Relaxed surfaces of ScHf3N4 (Pm-3m)

Miller indices refer to the conventional cell with roughly a = 4.5 Å. A slab's termination, or an adsorbate's site, needn't be the most stable one. Unless it was free, the lattice is the bulk crystal's, which may come from another functional.

A (100) slab (9 Hf, 12 N and 3 Sc atoms), relaxed in PBEsol with the first 8 atoms held:
24
Lattice="4.488 0 0 0 4.488 0 0 0 26.2199" pbc="T T F"
Sc 0 0 11.988
N 2.244 0 11.988
N 0 2.244 11.988
Hf 2.244 2.244 11.988
N 0 0 14.232
Hf 2.244 0 14.232
Hf 0 2.244 14.232
N 2.244 2.244 14.232
Sc 0 0 7.547
N 2.244 0 7.486
N 0 2.244 7.486
Hf 2.244 2.244 7.62
N 0 0 9.714
N 2.244 2.244 9.729
Hf 2.244 0 9.767
Hf 0 2.244 9.767
Sc 0 0 16.436
N 2.244 0 16.488
N 0 2.244 16.488
Hf 2.244 2.244 16.459
Hf 2.244 0 18.592
Hf 0 2.244 18.592
N 0 0 18.756
N 2.244 2.244 18.794
